Relaxed surfaces of BiZn2PO6 (Pnma)

Miller indices refer to the conventional cell with roughly a = 11.9 Å, b = 5.3 Å, c = 7.8 Å. A slab's termination, or an adsorbate's site, needn't be the most stable one. Unless it was free, the lattice is the bulk crystal's, which may come from another functional.

A (212) slab (16 Bi, 96 O, 16 P and 32 Zn atoms), relaxed in r2SCAN with the first 72 atoms held:
160
Lattice="13.1341 0 0 -4.6387 13.4604 0 0 0 26.4464" pbc="T T F"
O -1.985 8.939 11.131
O 6.706 12.285 11.121
O 0.391 2.173 11.198
O 9.082 5.52 11.188
O 9.173 10.431 11.338
P 5.582 11.223 11.285
O 7.769 0.435 11.428
Zn 2.383 1.621 11.376
O 5.426 7.036 11.379
Zn 0.032 8.475 11.393
O 6.193 9.841 11.491
Bi 5.832 1.596 11.617
P 8.139 4.342 11.57
Zn 11.074 5.685 11.745
Zn 8.723 12.332 11.652
Bi 3.64 8.246 11.769
Bi 1.389 5.501 11.901
Zn 7.09 8.061 11.925
Zn 9.441 1.415 12.018
P -3.109 9.404 12.1
Bi -0.803 12.15 12.053
O -1.163 3.905 12.179
O -2.739 13.311 12.242
O 8.991 3.315 12.332
Zn 4.998 5.272 12.277
O -0.397 6.71 12.29
Zn 2.647 12.126 12.294
P -0.552 2.523 12.385
O 11.458 1.461 12.549
O 7.015 4.807 12.539
O 9.082 8.226 12.482
O 4.639 11.573 12.472
O 3.326 6.312 12.752
O 0.482 9.807 12.783
O 0.983 13.155 12.831
O 3.28 2.268 13.089
O -2.498 10.014 13.357
O 8.294 12.588 13.615
O 0.3 2.475 13.663
O 10.59 5.97 13.694
O 6.901 7.475 13.907
O 2.458 10.822 13.897
O 9.277 0.709 13.974
O 4.834 4.056 13.965
O 4.925 8.967 14.114
P 1.334 9.759 14.061
Zn 11.269 0.157 14.152
O 1.179 5.572 14.156
Zn 8.918 7.011 14.169
O -1.117 12.431 14.204
P 3.891 2.879 14.347
O 1.945 8.377 14.268
Bi 1.585 0.132 14.393
Zn 4.475 10.868 14.428
Zn 6.826 4.221 14.521
Bi -0.607 6.782 14.545
Bi 10.276 4.037 14.678
Zn 2.842 6.597 14.702
Bi 8.084 10.687 14.83
Zn 0.554 13.411 14.795
P 5.777 7.94 14.876
O 7.723 2.442 14.955
O 6.147 11.848 15.019
O 4.744 1.851 15.109
Zn 0.75 3.808 15.054
O 8.49 5.246 15.067
Zn -1.601 10.662 15.071
P 8.335 1.059 15.162
O 0.391 10.109 15.249
O 2.767 3.344 15.316
O 4.835 6.763 15.258
O 2.571 13.457 15.325
O -1.474 4.997 7.752
O -3.863 11.695 7.785
O 8.33 2.19 8.128
O 2.397 0.245 8.24
O 5.951 9.028 8.293
O 0.229 6.871 8.36
O 2.357 10.219 8.432
O 4.754 3.572 8.467
O 0.602 11.986 8.484
O 9.793 8.858 8.629
O 12.044 2.083 8.661
Zn 6.572 2.958 8.698
P -0.737 5.764 8.815
Zn 4.2 9.824 8.777
P -3.11 12.558 8.772
Bi 10.197 3.106 8.92
Zn 4.225 0.083 8.977
Zn 2.032 7.017 9.059
Bi 5.733 7.082 9.125
Bi 8.005 9.902 9.067
Bi 8.066 0.225 9.233
O 3.142 5.345 9.241
Zn -1.779 9.826 9.221
Zn 0.53 2.967 9.282
P 1.247 10.85 9.284
O 6.104 1.18 9.438
P 3.713 3.959 9.539
O 3.776 7.993 9.467
O 0.152 9.764 9.635
O -2.147 11.688 9.642
O 2.522 2.93 9.659
O 0.1 4.811 9.73
Zn 9.579 7.235 9.729
Zn 11.805 0.486 9.801
O -1.834 6.357 9.825
O -4.196 13.136 9.795
O 7.717 7.827 9.983
O 4.751 11.283 9.989
O 9.968 1.211 10.06
O 7.511 3.754 10.312
O 1.809 11.39 10.614
O 4.035 0.626 10.87
O 4.421 3.936 10.919
O 1.694 7.459 10.974
O -0.912 4.824 15.472
O 9.495 8.346 15.527
O -3.253 11.656 15.577
O 12.107 0.892 15.832
O 6.405 8.528 16.134
O 3.948 11.072 16.387
O 9.165 1 16.457
O 6.199 4.455 16.463
O 2.616 5.925 16.622
Zn 2.111 11.796 16.646
Zn 4.337 5.047 16.717
O 0.681 7.472 16.717
O 0.34 12.607 16.652
O 2.929 0.595 16.805
O 0.63 2.518 16.811
O -1.74 9.352 16.788
P 10.203 8.323 16.908
O 10.14 4.29 16.979
O 7.812 11.103 17.009
P -0.465 1.432 17.163
Zn 2.56 2.456 17.225
O -2.36 6.937 17.205
Zn 0.252 9.316 17.164
Bi 5.85 12.057 17.213
Bi 8.183 5.201 17.322
Bi 5.911 2.38 17.379
Zn -1.25 5.265 17.388
Bi 3.719 9.176 17.526
Zn -3.443 12.2 17.469
P 1.519 6.519 17.632
Zn 9.716 2.458 17.669
Zn 7.344 9.324 17.749
P -0.747 13.184 17.674
O 4.123 3.425 17.817
O 1.872 10.199 17.786
O 0.18 0.296 17.962
O 11.56 2.063 18.014
O 9.162 8.71 17.979
O 0.553 5.411 18.086
O 7.965 3.254 18.153
O -1.615 12.037 18.206
O 5.586 10.092 18.319
O 4.645 0.587 18.661
O 2.256 7.285 18.695

A (101) slab (8 Bi, 48 O, 8 P and 16 Zn atoms), relaxed in r2SCAN:
80
Lattice="5.2816 0 0 0 14.2373 0 0 0 27.0526" pbc="T T F"
O 1.169 6.39 7.209
O 1.137 13.508 7.225
Zn 1.304 4.69 7.938
Zn 1.338 11.806 7.943
O 2.888 0.8 8.197
O 0.473 1.519 8.238
O 0.465 8.649 8.158
P 1.431 0.349 8.311
P 1.414 7.477 8.299
O 2.877 7.921 8.252
Zn 4.003 2.247 8.809
Zn 4.029 9.368 8.809
O 2.629 3.832 9.004
O 5.208 3.945 9.048
O 2.68 10.957 8.991
O 5.259 11.06 9.079
O 1.169 6.725 9.662
O 1.256 13.817 9.674
Bi 3.925 5.509 9.816
Bi 3.969 12.627 9.823
Bi 1.265 3.311 10.793
Bi 1.314 10.432 10.805
O 3.946 2.006 10.911
O 4.017 9.125 10.913
O 2.588 4.916 11.499
O 5.22 4.935 11.512
O 2.649 12.026 11.49
O 5.28 12.056 11.54
Zn 1.291 6.476 11.643
Zn 1.325 13.591 11.657
P 3.932 1.427 12.33
P 3.989 8.543 12.33
O 2.711 7.678 12.533
O 2.648 0.581 12.555
O 5.204 0.562 12.566
O 5.269 7.698 12.585
Zn 3.907 4.474 12.97
Zn 3.967 11.587 12.978
O 3.938 2.55 13.373
O 3.955 9.664 13.376
O 1.301 3.182 13.623
O 1.312 10.3 13.627
Zn 1.236 1.261 14.032
Zn 1.397 8.375 14.031
O 0.023 5.164 14.41
O 2.582 12.298 14.389
O 2.581 5.144 14.485
O 0.026 12.244 14.518
P 1.288 4.299 14.673
P 1.331 11.416 14.678
Zn 4.022 6.39 15.33
Zn 3.884 13.509 15.33
O 2.517 0.808 15.498
O 5.174 0.809 15.494
O 0.11 7.926 15.505
O 2.734 7.926 15.488
O 1.234 3.712 16.089
O 1.424 10.828 16.091
Bi 3.879 2.424 16.232
Bi 4.029 9.54 16.234
Bi 1.24 0.196 17.169
Bi 1.387 7.312 17.17
O 4.178 6.168 17.317
O 3.707 13.288 17.314
O 2.538 1.722 18.004
O 5.246 1.887 17.972
O 0.095 8.84 18.013
O 2.667 8.998 17.969
Zn 1.362 3.437 18.188
Zn 1.268 10.553 18.189
O 3.174 4.188 18.517
O 4.738 11.314 18.496
P 3.75 12.454 18.648
P 4.155 5.335 18.653
O 0.291 4.844 18.938
O 2.34 11.952 18.95
Zn 3.95 0.963 19.038
Zn 3.962 8.077 19.041
O 3.731 6.367 19.739
O 4.18 13.487 19.731

A (301) slab (12 Bi, 72 O, 12 P and 24 Zn atoms), relaxed in r2SCAN with the first 44 atoms held:
120
Lattice="5.2816 0 0 0 26.2698 0 0 0 24.968" pbc="T T F"
O 1.32 4.395 10.517
O 1.32 16.551 10.662
O 3.961 5.883 10.768
O 3.961 18.039 10.913
Zn 3.961 22.461 10.98
Zn 3.961 9.321 11.109
Bi 3.961 2.002 11.381
Bi 3.961 15.327 11.478
O 3.961 20.494 11.519
O 0.014 13.528 11.813
O 2.626 13.528 11.813
O 2.655 0.331 11.935
O 5.267 0.331 11.935
O 0.035 23.63 12.03
O 2.605 23.63 12.03
O 0.035 10.58 12.072
O 2.605 10.58 12.072
P 3.961 19.066 12.056
P 3.961 6.289 12.238
O 3.961 7.818 12.395
Zn 3.961 12.117 12.399
Zn 1.32 4.241 12.489
Zn 3.961 25.151 12.479
Zn 1.32 17.275 12.569
O 1.32 21.573 12.573
P 1.32 23.102 12.73
O 2.676 5.761 12.938
O 5.246 5.761 12.938
P 1.32 10.325 12.912
O 2.676 18.812 12.896
O 5.246 18.812 12.896
O 0.014 2.791 13.033
O 2.626 2.791 13.033
O 2.655 15.864 13.155
O 5.267 15.864 13.155
O 1.32 8.897 13.449
Bi 1.32 14.064 13.49
Bi 1.32 1.12 13.587
Zn 1.32 20.071 13.859
Zn 1.32 6.93 13.988
O 1.32 11.352 14.055
O 1.32 23.509 14.2
O 3.961 12.84 14.306
O 3.961 24.997 14.451
O 3.961 10.962 7.488
O 3.961 24.236 7.466
Bi 3.961 8.418 7.879
O 3.961 13.474 7.873
Bi 3.961 21.378 7.863
O 3.961 0.482 7.951
Zn 3.961 2.268 8.185
Zn 3.961 15.259 8.194
O 2.65 6.682 8.263
O 5.272 6.682 8.263
O 2.682 19.736 8.4
O 5.24 19.736 8.4
O 0.03 3.606 8.512
O 2.61 3.606 8.512
P 3.961 12.065 8.506
O 0.02 16.673 8.481
O 2.621 16.673 8.481
P 3.961 25.298 8.506
Zn 3.961 5.364 8.809
Zn 3.961 18.315 8.916
O 1.32 14.646 9.026
P 1.32 16.158 9.187
Zn 1.32 23.629 9.298
P 1.32 3.392 9.367
Zn 1.32 10.466 9.427
O 2.693 11.939 9.426
O 5.229 11.939 9.426
O 2.681 25.173 9.423
O 5.242 25.173 9.423
O 0.015 22.178 9.469
O 2.626 22.178 9.469
O 2.646 9.009 9.569
O 5.276 9.009 9.569
Bi 1.32 7.169 9.837
O 1.32 1.952 9.895
Bi 1.32 20.356 9.921
Zn 1.32 13.177 10.286
Zn 1.32 0.01 10.393
Zn 3.961 3.111 14.575
Zn 3.961 16.214 14.682
Bi 3.961 9.035 15.047
O 3.961 1.17 15.073
Bi 3.961 22.223 15.131
O 0.005 20.382 15.399
O 2.635 20.382 15.399
O 0.04 4.218 15.545
O 2.601 4.218 15.545
O 2.656 7.213 15.499
O 5.266 7.213 15.499
O 0.052 17.452 15.542
O 2.589 17.452 15.542
Zn 3.961 18.926 15.541
P 3.961 25.999 15.601
Zn 3.961 5.762 15.67
P 3.961 13.233 15.781
O 3.961 14.746 15.942
Zn 1.32 11.076 16.052
Zn 1.32 24.028 16.159
P 1.32 4.093 16.462
O 2.661 12.718 16.487
O 5.262 12.718 16.487
P 1.32 17.326 16.462
O 2.671 25.786 16.456
O 5.251 25.786 16.456
O 0.042 9.655 16.568
O 2.599 9.655 16.568
O 0.009 22.709 16.705
O 2.631 22.709 16.705
Zn 1.32 0.853 16.783
Zn 1.32 14.132 16.774
O 1.32 2.64 17.017
Bi 1.32 8.013 17.105
O 1.32 15.918 17.095
Bi 1.32 20.974 17.089
O 1.32 5.155 17.502
O 1.32 18.429 17.48

A (111) slab (12 Bi, 72 O, 12 P and 24 Zn atoms), relaxed in r2SCAN:
120
Lattice="9.4245 0 0 2.9599 12.685 0 0 0 28.1234" pbc="T T F"
O 6.649 10.92 7.396
Bi 6.884 9.145 8.288
Zn 5.186 11.71 8.325
O 2.537 4.083 8.442
O 6.305 5.611 8.407
Bi 1.258 2.576 8.546
O 3.274 11.749 8.571
Zn 8.174 5.399 8.788
O 7.751 0.536 8.997
O 2.924 0.75 9.076
O 8.544 3.557 9.172
O 9.651 6.488 9.155
O 5.167 9.845 9.323
Zn 6.985 2.223 9.483
O 11.194 8.376 9.567
Zn 3.6 8.765 9.634
P 11.763 12.321 9.639
O 5.046 1.999 9.711
P 5.771 5.956 9.811
O 4.911 7.21 9.795
P 4.121 0.852 10.08
P 10.554 7.135 10.206
O 7.791 12.189 10.176
Zn 2.997 4.476 10.272
O 7.686 9.479 10.326
O 11.003 11.158 10.399
O 4.99 4.796 10.485
O 1.406 3.017 10.634
Zn 9.106 10.813 10.579
O 0.179 0.387 10.715
O 7.058 6.169 10.675
O 2.214 6.211 10.781
O 7.212 2.807 11.357
Bi 9.005 3.996 11.398
Bi 5.839 10.414 11.447
O 3.441 1.116 11.468
O 9.701 7.542 11.46
Zn 7.753 7.749 11.644
O 3.825 9.356 11.556
Zn 1.483 1.389 11.836
Zn 5.5 3.657 12.123
Zn 11.593 10.178 12.261
O 3.477 3.998 12.502
O 6.23 8.622 12.53
O 9.588 10.315 12.549
Bi 4.128 7.469 12.589
Bi 7.605 1.04 12.735
O 9.388 2.353 12.801
O 7.564 11.569 13.206
O 5.603 2.009 13.313
O 2.81 11.707 13.329
Zn 3.994 0.769 13.381
O 6.817 4.651 13.434
O 2.308 8.443 13.443
Zn 10.192 7.189 13.506
O 1.941 0.357 13.568
O 8.24 6.733 13.55
O 2.128 5.688 13.841
P 8.764 10.792 13.785
P 2.959 4.398 13.898
P 4.051 11.922 14.225
P 7.67 5.527 14.338
O 4.882 10.631 14.282
O 2.108 3.277 14.555
Zn 6.242 9.131 14.618
O 8.194 9.587 14.573
Zn 9.48 2.865 14.742
O 4.702 7.877 14.68
O 9.617 11.669 14.69
O 7.871 1.626 14.81
O 4.2 4.613 14.795
O 8.87 4.751 14.917
O 4.086 1.282 15.322
Bi 5.869 2.594 15.389
Bi 2.881 8.85 15.534
O 6.846 6.004 15.574
O 10.204 7.697 15.593
O 3.533 12.321 15.622
Zn 4.841 6.142 15.862
Zn 10.934 12.662 16
Zn 2.567 2.245 16.288
Zn 8.681 8.571 16.48
O 3.184 6.964 16.568
O 0.609 2.519 16.655
Bi 10.595 5.905 16.676
O 6.733 8.778 16.663
Bi 7.429 12.323 16.726
O 6.262 0.827 16.766
O 4.796 10.109 17.343
O 3.871 3.247 17.408
O 9.376 10.151 17.448
O 2.644 0.618 17.49
Zn 7.328 5.507 17.544
O 11.444 11.523 17.639
O 5.431 5.161 17.725
O 8.748 6.841 17.798
O 8.643 4.13 17.947
P 5.88 9.185 17.917
Zn 4.012 11.844 17.852
P 9.353 2.782 18.043
O 11.523 9.11 18.329
P 10.663 10.364 18.312
O 8.428 1.635 18.413
P 4.671 3.998 18.485
Zn 3.409 7.555 18.49
Zn 6.489 1.412 18.641
O 5.24 7.943 18.556
O 1.842 6.474 18.8
O 4.93 0.078 18.952
O 1.125 2.884 19.047
O 6.783 9.831 18.968
O 5.723 3.098 19.126
Zn 8.26 10.92 19.336
Bi 2.791 1.059 19.577
O 3.735 4.57 19.553
O 10.129 10.708 19.717
O 4.472 12.237 19.681
Zn 1.824 4.609 19.798
Bi 9.55 7.175 19.836
O 9.785 5.4 20.727
